Relaxed structures from a DFT study of the reaction O-H* + Sn(tBu)(NMe2)3 → O-Sn(tBu)(NMe2)2* + HNMe2 (first ligand exchange) on hydroxylated wurtzite ZnO(0001), with 5.6 bridging OH per nm²

They can include metastable forms and reference structures, such as a clean host or a free molecule. Learned potentials proposed many of the starting structures, and made any amorphous part.

A slab (C8H32N2O54SnZn48), relaxed in r2SCAN+rVV10 with the first 54 atoms held:
145
Lattice="11.174 0 0 -5.587 9.677 0 0 0 30" pbc="T T F"
H 0.863 1.576 6
H 6.45 1.576 6
H 0.863 4.802 6
H 6.45 4.801 6
H 0.863 8.027 6
H 6.45 8.027 6
O 0.86 1.577 6.964
O 6.447 1.577 6.964
O 3.672 3.197 6.997
O 9.259 3.197 6.997
O 0.86 4.803 6.964
O 6.447 4.803 6.964
O -1.915 6.423 6.997
O 3.672 6.423 6.997
O 0.86 8.028 6.964
O 6.447 8.029 6.964
O -1.915 9.648 6.997
O 3.672 9.649 6.997
Zn 4.475 1.585 7.592
Zn 10.062 1.585 7.592
Zn 1.898 3.19 7.625
Zn 7.486 3.19 7.625
Zn -1.112 4.81 7.592
Zn 4.475 4.81 7.592
Zn -3.689 6.416 7.625
Zn 1.899 6.416 7.625
Zn -1.112 8.036 7.592
Zn 4.475 8.036 7.592
Zn -3.689 9.642 7.625
Zn 1.898 9.642 7.625
O 4.606 1.587 9.586
O 10.193 1.587 9.586
O 1.751 3.179 9.559
O 7.339 3.179 9.559
O -0.981 4.812 9.586
O 4.606 4.812 9.586
O 1.752 6.405 9.559
O 7.339 6.405 9.559
O -0.981 8.038 9.586
O 4.606 8.038 9.586
O -3.836 9.63 9.559
O 1.751 9.63 9.559
Zn 3.638 3.2 10.166
Zn 9.225 3.2 10.166
Zn -1.949 6.425 10.166
Zn 3.638 6.425 10.166
Zn -1.949 9.651 10.166
Zn 3.638 9.651 10.166
Zn 0.864 1.565 10.272
Zn 6.451 1.565 10.272
Zn 0.864 4.791 10.272
Zn 6.451 4.79 10.272
Zn 0.864 8.016 10.272
Zn 6.451 8.016 10.272
O 3.607 3.157 12.12
O 9.201 3.217 12.139
O -1.972 6.354 12.131
O 3.592 6.403 12.135
O -2.024 9.597 12.12
O 3.601 9.674 12.139
O 0.858 1.562 12.232
O 6.48 1.603 12.225
O 0.886 4.794 12.233
O 6.446 4.83 12.224
O 0.888 8.057 12.234
O 6.464 8.055 12.219
Zn 4.553 1.526 12.649
Zn 4.539 4.777 12.706
Zn -1.043 7.993 12.661
Zn 4.552 8.038 12.669
Zn 10.137 1.614 12.782
Zn -0.999 4.779 12.834
Zn 1.791 3.164 12.912
Zn 7.397 3.232 12.91
Zn 1.772 6.416 12.915
Zn 7.383 6.449 12.881
Zn 1.8 9.676 12.919
Zn -3.814 9.655 12.987
O 4.565 1.362 14.564
O -1.051 7.873 14.583
O 4.49 8.027 14.594
O 10.052 1.651 14.715
O 4.49 4.699 14.655
O -0.919 4.765 14.788
O 1.883 3.104 14.873
O 7.328 3.308 14.89
O 1.776 6.48 14.912
O 7.378 6.502 14.865
O 7.373 0.052 14.971
O -3.791 9.649 14.988
Zn 3.753 2.996 15.314
Zn 3.701 6.385 15.276
Zn 3.721 9.653 15.337
Zn 6.317 1.695 15.377
Zn 6.297 4.936 15.378
Zn -1.92 6.322 15.355
Zn 0.723 8.108 15.357
Zn -1.876 9.477 15.355
Zn 0.673 1.593 15.648
Zn 9.275 3.237 15.611
Zn 0.938 4.698 15.589
Zn 6.238 8.059 15.565
O 5.289 6.387 16.623
O 5.257 9.553 16.715
O 5.117 2.655 16.781
O 0.011 3.027 16.885
O -0.55 8.891 16.866
O -1.37 6.186 17.334
H 2.672 6.947 17.413
H 6.581 3.973 17.506
H 3.439 4.593 17.484
H -0.995 7.066 17.522
H -0.208 9.557 17.471
H 7.608 1.764 17.643
H 4.808 2.237 17.589
N 8.657 3.609 17.638
N 1.422 5.243 17.629
H 7.626 5.44 17.581
H 5.205 6.292 17.576
H 5.17 9.523 17.671
H 2.24 3.318 17.798
H 0.978 7.308 17.773
C 7.483 4.422 17.942
H 9.354 1.658 17.971
C 2.512 4.351 18.025
C 1.788 6.607 17.98
C 8.457 2.254 18.151
Sn -0.559 4.428 18.161
H 7.291 4.485 19.024
H 2.054 6.707 19.042
H 2.752 4.424 19.098
H 8.22 2.233 19.227
H -0.611 2.115 20.346
H 1.043 2.73 20.306
C -0.479 4.297 20.372
H 8.602 3.733 20.647
H 1.483 5.234 20.573
C 0.046 2.905 20.717
H -2.287 5.475 20.707
H 0.134 6.373 20.667
C 0.459 5.362 20.925
C -1.867 4.5 20.967
H 0.113 2.795 21.808
H 0.478 5.293 22.022
H -1.802 4.449 22.062

A slab (C8H32N2O54SnZn48), relaxed in r2SCAN+rVV10 with the first 54 atoms held:
145
Lattice="11.174 0 0 -5.587 9.677 0 0 0 30" pbc="T T F"
H 0.863 1.576 6
H 6.45 1.576 6
H 0.863 4.802 6
H 6.45 4.802 6
H 0.863 8.027 6
H 6.45 8.027 6
O 0.86 1.577 6.964
O 6.447 1.577 6.964
O 3.672 3.197 6.997
O 9.259 3.197 6.997
O 0.86 4.803 6.964
O 6.447 4.803 6.964
O -1.915 6.423 6.997
O 3.672 6.423 6.997
O 0.86 8.028 6.964
O 6.447 8.029 6.964
O -1.915 9.648 6.997
O 3.672 9.648 6.997
Zn 4.475 1.585 7.592
Zn 10.062 1.585 7.592
Zn 1.898 3.19 7.626
Zn 7.486 3.19 7.626
Zn -1.112 4.81 7.592
Zn 4.475 4.81 7.592
Zn -3.688 6.416 7.626
Zn 1.898 6.416 7.626
Zn -1.112 8.036 7.592
Zn 4.475 8.036 7.592
Zn -3.688 9.642 7.626
Zn 1.898 9.642 7.626
O 4.606 1.587 9.586
O 10.193 1.587 9.586
O 1.752 3.179 9.559
O 7.339 3.179 9.559
O -0.981 4.812 9.586
O 4.606 4.812 9.586
O 1.752 6.405 9.559
O 7.339 6.405 9.559
O -0.981 8.038 9.586
O 4.606 8.038 9.586
O -3.836 9.63 9.559
O 1.752 9.63 9.559
Zn 3.638 3.2 10.166
Zn 9.225 3.2 10.166
Zn -1.949 6.425 10.166
Zn 3.638 6.425 10.166
Zn -1.949 9.651 10.166
Zn 3.638 9.651 10.166
Zn 0.864 1.565 10.272
Zn 6.451 1.565 10.272
Zn 0.864 4.791 10.272
Zn 6.451 4.79 10.272
Zn 0.864 8.016 10.272
Zn 6.451 8.016 10.272
O 9.19 3.214 12.118
O -1.991 6.448 12.124
O 3.59 6.407 12.139
O -1.993 9.612 12.137
O 3.596 9.64 12.134
O 0.874 1.604 12.208
O 3.606 3.142 12.151
O 0.894 4.803 12.238
O 6.454 4.817 12.21
O 0.921 8.026 12.232
O 6.445 8.022 12.202
O 6.443 1.585 12.26
Zn 10.144 1.588 12.676
Zn -1.029 4.839 12.695
Zn 4.548 4.786 12.687
Zn -0.991 8.023 12.735
Zn 4.558 8.02 12.73
Zn 4.53 1.523 12.777
Zn 7.383 3.227 12.879
Zn 7.367 6.43 12.924
Zn -3.838 9.64 12.883
Zn 1.796 9.649 12.934
Zn 1.791 3.185 12.952
Zn 1.793 6.407 12.968
O 10.087 1.613 14.598
O 4.51 4.731 14.617
O -1.071 4.884 14.614
O -0.855 8.025 14.661
O 4.537 8.01 14.66
O 1.674 0.007 14.823
O 4.502 1.389 14.763
O 7.412 3.282 14.878
O 7.343 6.418 14.878
O 7.403 0.062 14.967
O 1.812 3.183 14.96
O 1.819 6.38 15.006
Zn 6.347 1.714 15.336
Zn 3.721 3.109 15.345
Zn -1.857 3.249 15.286
Zn 3.757 6.377 15.34
Zn 3.764 9.65 15.317
Zn -1.94 6.526 15.403
Zn -2.052 9.447 15.356
Zn 0.662 1.582 15.541
Zn 0.674 4.786 15.502
Zn 6.271 4.85 15.529
Zn 0.872 8.053 15.549
Zn 6.357 8.043 15.667
O 5.355 3.127 16.661
O -0.312 3.195 16.69
O 5.313 6.37 16.716
O 5.297 9.663 16.718
O -2.538 8.181 16.819
O -0.563 6.122 16.949
H -0.833 5.4 17.539
H 7.751 0.3 17.612
H 6.034 0.744 17.554
H -0.414 3.123 17.644
H 5.265 3.102 17.617
N 0.814 8.346 17.636
H 10.773 0.016 17.672
H 5.223 6.292 17.67
H 2.819 7.681 17.837
H 7.827 5.702 17.876
C 6.751 0.043 17.989
H 3.177 1.021 18.044
H 1.58 6.416 18.007
C 1.819 7.454 18.238
Sn -1.25 7.765 18.252
H 4.64 1.488 18.935
C -3.127 5.488 18.928
C 3.644 1.057 19.034
H -3.925 8.859 19.038
H 6.76 0.205 19.075
H 8.005 4.394 19.066
N -1.826 6.008 19.299
H 1.873 7.575 19.33
H 7.215 5.915 19.52
H 3.052 1.749 19.65
C -1.913 9.363 19.7
C -3.354 8.927 19.969
H -3.406 7.961 20.474
H -3.843 9.666 20.619
C -1.561 5.821 20.706
H 5.492 0.054 20.86
H -1.585 4.751 20.961
H -0.567 6.194 20.966
C -1.134 9.427 21.007
H -2.291 6.316 21.374
H -1.136 8.472 21.534
H 3.992 0.491 21.677

A slab (C8H32N2O54SnZn48), relaxed in r2SCAN+rVV10 with the first 54 atoms held:
145
Lattice="11.174 0 0 -5.587 9.677 0 0 0 30" pbc="T T F"
H 0.863 1.576 6
H 6.45 1.576 6
H 0.863 4.802 6
H 6.45 4.801 6
H 0.863 8.027 6
H 6.45 8.027 6
O 0.86 1.577 6.964
O 6.447 1.577 6.964
O 3.672 3.197 6.997
O 9.259 3.197 6.997
O 0.86 4.803 6.964
O 6.447 4.803 6.964
O -1.915 6.423 6.997
O 3.672 6.423 6.997
O 0.86 8.028 6.964
O 6.447 8.029 6.964
O -1.915 9.648 6.997
O 3.672 9.649 6.997
Zn 4.475 1.585 7.592
Zn 10.062 1.585 7.592
Zn 1.898 3.19 7.625
Zn 7.486 3.19 7.625
Zn -1.112 4.81 7.592
Zn 4.475 4.81 7.592
Zn -3.689 6.416 7.625
Zn 1.899 6.416 7.625
Zn -1.112 8.036 7.592
Zn 4.475 8.036 7.592
Zn -3.689 9.642 7.625
Zn 1.898 9.642 7.625
O 4.606 1.587 9.586
O 10.193 1.587 9.586
O 1.751 3.179 9.559
O 7.339 3.179 9.559
O -0.981 4.812 9.586
O 4.606 4.812 9.586
O 1.752 6.405 9.559
O 7.339 6.405 9.559
O -0.981 8.038 9.586
O 4.606 8.038 9.586
O -3.836 9.63 9.559
O 1.751 9.63 9.559
Zn 3.638 3.2 10.166
Zn 9.225 3.2 10.166
Zn -1.949 6.425 10.166
Zn 3.638 6.425 10.166
Zn -1.949 9.651 10.166
Zn 3.638 9.651 10.166
Zn 0.864 1.565 10.272
Zn 6.451 1.565 10.272
Zn 0.864 4.791 10.272
Zn 6.451 4.79 10.272
Zn 0.864 8.016 10.272
Zn 6.451 8.016 10.272
O 9.189 3.227 12.119
O -1.996 6.454 12.12
O -1.966 9.613 12.124
O 3.605 9.649 12.147
O 0.861 1.606 12.212
O 3.605 3.146 12.154
O 0.901 4.801 12.245
O 6.442 4.803 12.21
O 3.589 6.414 12.151
O 0.925 8.022 12.235
O 6.427 7.991 12.189
O 6.454 1.583 12.256
Zn 10.126 1.606 12.696
Zn -1.03 4.85 12.697
Zn 4.544 4.792 12.709
Zn -0.986 8.015 12.747
Zn 4.545 1.531 12.77
Zn 4.556 8.024 12.766
Zn -3.826 9.611 12.78
Zn 1.797 3.182 12.94
Zn 7.384 3.226 12.894
Zn 7.364 6.413 12.923
Zn 1.796 9.646 12.942
Zn 1.795 6.41 12.984
O 10.091 1.682 14.636
O 4.48 4.733 14.642
O -1.052 4.939 14.608
O 4.507 1.406 14.748
O -0.866 8.037 14.671
O 4.549 8.039 14.702
O -3.901 9.616 14.699
O 7.414 3.282 14.884
O 7.327 6.385 14.865
O 7.409 0.06 14.968
O 1.795 3.13 14.988
O 1.808 6.369 15.038
Zn 9.361 0.012 15.329
Zn 0.729 1.485 15.348
Zn -1.863 3.325 15.341
Zn -2.054 9.479 15.31
Zn 6.353 1.708 15.367
Zn 3.727 3.1 15.381
Zn 3.76 6.401 15.367
Zn -1.978 6.547 15.429
Zn 0.689 4.75 15.458
Zn 6.259 4.841 15.547
Zn 0.847 8.056 15.577
Zn 6.426 8.031 15.704
O 10.959 0.117 16.687
O 5.37 3.11 16.671
O 5.318 6.379 16.732
O -2.707 8.271 16.751
O -0.54 3.655 16.859
O -0.847 6.281 17.072
H -0.881 5.359 17.388
H 7.854 0.203 17.489
H -0.274 2.945 17.45
H 10.918 0.156 17.647
H 2.289 0.688 17.559
H 5.272 2.988 17.62
H 6.185 0.825 17.683
H 5.215 6.257 17.679
N 0.761 8.399 17.65
H 2.671 7.494 17.846
C 6.886 0.043 17.985
H 3.107 2.201 18.037
H 1.289 6.39 18.032
Sn -1.369 8.065 18.2
C 1.652 7.392 18.252
C 2.818 1.184 18.376
H -2.922 5.388 18.557
N 3.954 0.403 18.784
H 7.174 6.717 18.986
H 7.055 0.155 19.063
H 2.091 1.337 19.199
H 1.727 7.516 19.341
C -3.217 6.058 19.371
H -0.576 5.251 19.614
H 5.074 1.904 19.788
C -2.03 6.851 19.922
C 4.564 0.938 19.97
H 7.524 5.442 20.171
H 5.318 0.258 20.376
C -0.948 5.898 20.412
H -3.227 8.498 20.707
H 3.83 1.123 20.774
H -0.096 6.431 20.842
C -2.502 7.757 21.052
H -1.356 5.247 21.197
H -1.675 8.295 21.518
H -2.985 7.153 21.832
